Relaxed crystal structures

Li2B3C2N (Cmcm), relaxed in r2SCAN:
{"group": "Cmcm", "cell": {"a": 7.967, "b": 4.605, "c": 7.208}, "sites": [["Li", "8e", 0.3238, 0, 0], ["B", "4c", 0, 0.6559, 0.25], ["B", "8g", 0.3378, 0.6576, 0.25], ["C", "8g", 0.3314, 0.322, 0.25], ["N", "4c", 0, 0.3268, 0.25]]}

Mg3B14C6N8 (P-3), relaxed in r2SCAN:
{"group": "P-3", "cell": {"a": 4.922, "c": 13.994}, "sites": [["Mg", "1a", 0, 0, 0], ["Mg", "2d", "1/3", "2/3", 0], ["B", "6g", 0.3334, 0.0001, 0.1302], ["C", "6g", 0.6667, 0.0001, 0.1206], ["B", "2d", "1/3", "2/3", 0.3768], ["B", "6g", 0.8332, 0.1665, 0.3767], ["N", "2d", "2/3", "1/3", 0.3765], ["N", "6g", 0.1669, 0.8335, 0.3769]]}

Mg3B14C6N8 (P-3), relaxed in r2SCANh:
{"group": "P-3", "cell": {"a": 4.913, "c": 14.013}, "sites": [["Mg", "1a", 0, 0, 0], ["Mg", "2d", "1/3", "2/3", 0], ["B", "6g", 0.3334, 0.0001, 0.1301], ["C", "6g", 0.6667, 0.0001, 0.1202], ["B", "2d", "1/3", "2/3", 0.3768], ["B", "6g", 0.8332, 0.1665, 0.3767], ["N", "2d", "2/3", "1/3", 0.3765], ["N", "6g", 0.1669, 0.8335, 0.3768]]}

CaMg2B14C6N8 (P-3), relaxed in r2SCAN:
{"group": "P-3", "cell": {"a": 4.943, "c": 14.141}, "sites": [["Ca", "1a", 0, 0, 0], ["Mg", "2d", "1/3", "2/3", 0.0001], ["B", "6g", 0.3379, 0.0001, 0.1362], ["C", "6g", 0.6618, 0.0002, 0.1272], ["B", "2d", "1/3", "2/3", 0.3781], ["B", "6g", 0.8332, 0.1665, 0.3781], ["N", "2d", "2/3", "1/3", 0.378], ["N", "6g", 0.1669, 0.8335, 0.3781]]}

CaMg2B30C6N24 (P-3), relaxed in r2SCAN:
{"group": "P-3", "cell": {"a": 4.976, "c": 27.918}, "sites": [["Ca", "1a", 0, 0, 0], ["Mg", "2d", "1/3", "2/3", 0], ["B", "6g", 0.3384, 0.0001, 0.0689], ["C", "6g", 0.6616, 0.0002, 0.0643], ["B", "2d", "1/3", "2/3", 0.1915], ["B", "6g", 0.8332, 0.1665, 0.1915], ["N", "2d", "2/3", "1/3", 0.1915], ["N", "6g", 0.1669, 0.8335, 0.1916], ["N", "2d", "1/3", "2/3", 0.315], ["N", "6g", 0.8333, 0.1667, 0.315], ["B", "2d", "2/3", "1/3", 0.315], ["B", "6g", 0.1667, 0.8333, 0.315], ["B", "2d", "1/3", "2/3", 0.4383], ["B", "6g", 0.8333, 0.1667, 0.4383], ["N", "2d", "2/3", "1/3", 0.4383], ["N", "6g", 0.1667, 0.8333, 0.4383]]}

LiMgB15C3N12 (P-3), relaxed in r2SCAN:
{"group": "P-3", "cell": {"a": 4.962, "c": 28.341}, "sites": [["Li", "2c", 0, 0, 0.1127], ["Mg", "2d", "1/3", "2/3", 0], ["B", "6g", 0.3353, 0.0003, 0.0635], ["C", "6g", 0.6655, 0.0003, 0.0622], ["B", "2d", "1/3", "2/3", 0.1947], ["B", "6g", 0.8326, 0.1672, 0.1965], ["N", "2d", "2/3", "1/3", 0.1981], ["N", "6g", 0.1666, 0.8337, 0.1955], ["N", "2d", "1/3", "2/3", 0.3177], ["N", "6g", 0.8333, 0.1667, 0.3177], ["B", "2d", "2/3", "1/3", 0.3177], ["B", "6g", 0.1667, 0.8333, 0.3177], ["B", "2d", "1/3", "2/3", 0.4392], ["B", "6g", 0.8333, 0.1667, 0.4392], ["N", "2d", "2/3", "1/3", 0.4392], ["N", "6g", 0.1667, 0.8333, 0.4392]]}

LiMgB15C3N12 (R-3), relaxed in r2SCAN:
{"group": "R-3", "cell": {"a": 4.962, "c": 85.031}, "sites": [["Li", "6c", 0, 0, 0.0375], ["Mg", "6c", 0, 0, 0.3333], ["B", "18f", 0.3349, 0, 0.0212], ["C", "18f", 0.6656, 0, 0.0207], ["N", "6c", 0, 0, 0.0643], ["N", "18f", 0.5002, 0.5001, 0.0657], ["B", "6c", 0, 0, 0.7321], ["B", "18f", 0.1675, 0.8323, 0.0653], ["B", "6c", 0, 0, 0.1059], ["B", "18f", 0.5, 0.5, 0.1059], ["N", "6c", 0, 0, 0.7726], ["N", "18f", 0.1667, 0.8333, 0.1059], ["N", "6c", 0, 0, 0.1464], ["N", "18f", 0.5, 0.5, 0.1464], ["B", "6c", 0, 0, 0.8131], ["B", "18f", 0.1667, 0.8333, 0.1464]]}

Mg2ZnB30C6N24 (P-3), relaxed in r2SCAN:
{"group": "P-3", "cell": {"a": 4.964, "c": 27.807}, "sites": [["Zn", "1a", 0, 0, 0], ["Mg", "2d", "1/3", "2/3", 0], ["B", "6g", 0.3315, 0.0001, 0.0658], ["C", "6g", 0.6669, 0.0001, 0.0616], ["B", "2d", "1/3", "2/3", 0.1903], ["B", "6g", 0.8332, 0.1665, 0.1903], ["N", "2d", "2/3", "1/3", 0.1902], ["N", "6g", 0.1669, 0.8335, 0.1903], ["N", "2d", "1/3", "2/3", 0.3142], ["N", "6g", 0.8333, 0.1667, 0.3142], ["B", "2d", "2/3", "1/3", 0.3142], ["B", "6g", 0.1667, 0.8333, 0.3142], ["B", "2d", "1/3", "2/3", 0.4381], ["B", "6g", 0.8333, 0.1667, 0.4381], ["N", "2d", "2/3", "1/3", 0.4381], ["N", "6g", 0.1667, 0.8333, 0.4381]]}

SrMg2B30C6N24 (P-3), relaxed in r2SCAN:
{"group": "P-3", "cell": {"a": 4.983, "c": 28.048}, "sites": [["Sr", "1a", 0, 0, 0], ["Mg", "2d", "1/3", "2/3", 0], ["B", "6g", 0.3409, 0.0001, 0.0717], ["C", "6g", 0.6588, 0.0002, 0.0677], ["B", "2d", "1/3", "2/3", 0.1929], ["B", "6g", 0.8332, 0.1666, 0.193], ["N", "2d", "2/3", "1/3", 0.193], ["N", "6g", 0.1669, 0.8335, 0.193], ["N", "2d", "1/3", "2/3", 0.3158], ["N", "6g", 0.8333, 0.1667, 0.3158], ["B", "2d", "2/3", "1/3", 0.3158], ["B", "6g", 0.1667, 0.8333, 0.3158], ["B", "2d", "1/3", "2/3", 0.4386], ["B", "6g", 0.8333, 0.1667, 0.4386], ["N", "2d", "2/3", "1/3", 0.4386], ["N", "6g", 0.1667, 0.8333, 0.4386]]}

Mg2CdB30C6N24 (P-3), relaxed in r2SCAN:
{"group": "P-3", "cell": {"a": 4.97, "c": 27.983}, "sites": [["Cd", "1a", 0, 0, 0], ["Mg", "2d", "1/3", "2/3", 0], ["B", "6g", 0.3344, 0.0001, 0.0691], ["C", "6g", 0.6642, 0.0001, 0.0653], ["B", "2d", "1/3", "2/3", 0.1923], ["B", "6g", 0.8332, 0.1665, 0.1922], ["N", "2d", "2/3", "1/3", 0.1922], ["N", "6g", 0.1669, 0.8335, 0.1923], ["N", "2d", "1/3", "2/3", 0.3154], ["N", "6g", 0.8333, 0.1667, 0.3154], ["B", "2d", "2/3", "1/3", 0.3154], ["B", "6g", 0.1667, 0.8333, 0.3154], ["B", "2d", "1/3", "2/3", 0.4385], ["B", "6g", 0.8333, 0.1667, 0.4385], ["N", "2d", "2/3", "1/3", 0.4385], ["N", "6g", 0.1667, 0.8333, 0.4385]]}

NaMgAlB14C6N8 (P3), relaxed in r2SCAN:
{"group": "P3", "cell": {"a": 4.919, "c": 13.941}, "sites": [["Na", "1a", 0, 0, 0.0003], ["Mg", "1b", "1/3", "2/3", 0.0004], ["Al", "1c", "2/3", "1/3", 0.0004], ["B", "3d", 0.3356, 0.0018, 0.131], ["C", "3d", 0.6631, 0.0035, 0.1219], ["B", "3d", 0.6662, 0.0017, 0.8697], ["C", "3d", 0.3402, 0.0032, 0.8788], ["B", "1b", "1/3", "2/3", 0.3755], ["B", "3d", 0.8331, 0.1666, 0.3755], ["N", "1c", "2/3", "1/3", 0.3757], ["N", "3d", 0.1669, 0.8335, 0.3755], ["N", "1b", "1/3", "2/3", 0.6232], ["N", "3d", 0.8332, 0.1665, 0.6229], ["B", "1c", "2/3", "1/3", 0.623], ["B", "3d", 0.1668, 0.8335, 0.623]]}

NaMgAlB26C6N20 (P312), relaxed in r2SCAN:
{"group": "P312", "cell": {"a": 4.959, "c": 24.249}, "sites": [["Na", "1a", 0, 0, 0], ["Mg", "1c", "1/3", "2/3", 0], ["Al", "1e", "2/3", "1/3", 0], ["B", "6l", 0.3361, 0.0022, 0.075], ["C", "6l", 0.663, 0.0037, 0.0699], ["B", "2h", "1/3", "2/3", 0.2158], ["B", "6l", 0.8331, 0.1666, 0.2158], ["N", "2i", "2/3", "1/3", 0.2159], ["N", "6l", 0.1669, 0.8335, 0.2158], ["N", "2h", "1/3", "2/3", 0.358], ["N", "6l", 0.8333, 0.1667, 0.358], ["B", "2i", "2/3", "1/3", 0.358], ["B", "6l", 0.1667, 0.8333, 0.358], ["B", "1d", "1/3", "2/3", 0.5], ["B", "3k", 0.8333, 0.1667, 0.5], ["N", "1f", "2/3", "1/3", 0.5], ["N", "3k", 0.1667, 0.8333, 0.5]]}

NaMgAlB26C6N20 (P3), relaxed in r2SCAN:
{"group": "P3", "cell": {"a": 4.951, "c": 25.027}, "sites": [["Na", "1a", 0, 0, 0.1427], ["Mg", "1b", "1/3", "2/3", -0.0027], ["Al", "1c", "2/3", "1/3", -0.0058], ["B", "3d", 0.3345, 0.0024, 0.0664], ["C", "3d", 0.6646, 0.0023, 0.065], ["B", "3d", 0.6719, 0.0008, 0.9294], ["C", "3d", 0.3402, 0.0039, 0.9339], ["B", "1b", "1/3", "2/3", 0.2483], ["B", "3d", 0.8329, 0.1671, 0.2499], ["N", "1c", "2/3", "1/3", 0.2507], ["N", "3d", 0.1665, 0.8335, 0.2482], ["N", "1b", "1/3", "2/3", 0.3847], ["N", "3d", 0.8333, 0.1667, 0.3847], ["B", "1c", "2/3", "1/3", 0.3853], ["B", "3d", 0.1667, 0.8333, 0.3853], ["B", "1b", "1/3", "2/3", 0.5211], ["B", "3d", 0.8333, 0.1667, 0.5211], ["N", "1c", "2/3", "1/3", 0.5204], ["N", "3d", 0.1667, 0.8333, 0.5204], ["N", "1b", "1/3", "2/3", 0.6562], ["N", "3d", 0.8333, 0.1667, 0.6562], ["B", "1c", "2/3", "1/3", 0.6568], ["B", "3d", 0.1667, 0.8333, 0.6568], ["B", "1b", "1/3", "2/3", 0.7927], ["B", "3d", 0.8334, 0.1669, 0.7927], ["N", "1c", "2/3", "1/3", 0.7921], ["N", "3d", 0.1665, 0.8331, 0.7921]]}

NaMgAlB26C6N20 (P3), relaxed in r2SCAN:
{"group": "P3", "cell": {"a": 4.955, "c": 25.648}, "sites": [["Na", "1a", 0, 0, 0.1678], ["Mg", "1b", "1/3", "2/3", 0.0048], ["Al", "1c", "2/3", "1/3", -0.0018], ["B", "3d", 0.326, -0.0038, 0.0809], ["C", "1a", 0, 0, 0.0794], ["C", "1b", "1/3", "2/3", 0.0856], ["C", "1c", "2/3", "1/3", 0.0753], ["B", "3d", 0.6711, -0.0004, 0.9381], ["C", "3d", 0.3406, 0.0035, 0.9419], ["B", "1b", "1/3", "2/3", 0.2711], ["B", "3d", 0.833, 0.167, 0.2724], ["N", "1c", "2/3", "1/3", 0.273], ["N", "3d", 0.1665, 0.8335, 0.2709], ["N", "1b", "1/3", "2/3", 0.4039], ["N", "3d", 0.8333, 0.1667, 0.4039], ["B", "1c", "2/3", "1/3", 0.4043], ["B", "3d", 0.1667, 0.8333, 0.4043], ["B", "1b", "1/3", "2/3", 0.5375], ["B", "3d", 0.8333, 0.1667, 0.5375], ["N", "1c", "2/3", "1/3", 0.5371], ["N", "3d", 0.1667, 0.8333, 0.5371], ["N", "1b", "1/3", "2/3", 0.6702], ["N", "3d", 0.8333, 0.1667, 0.6702], ["B", "1c", "2/3", "1/3", 0.6707], ["B", "3d", 0.1667, 0.8333, 0.6707], ["B", "1b", "1/3", "2/3", 0.804], ["B", "3d", 0.8334, 0.1668, 0.804], ["N", "1c", "2/3", "1/3", 0.8035], ["N", "3d", 0.1665, 0.8332, 0.8035]]}
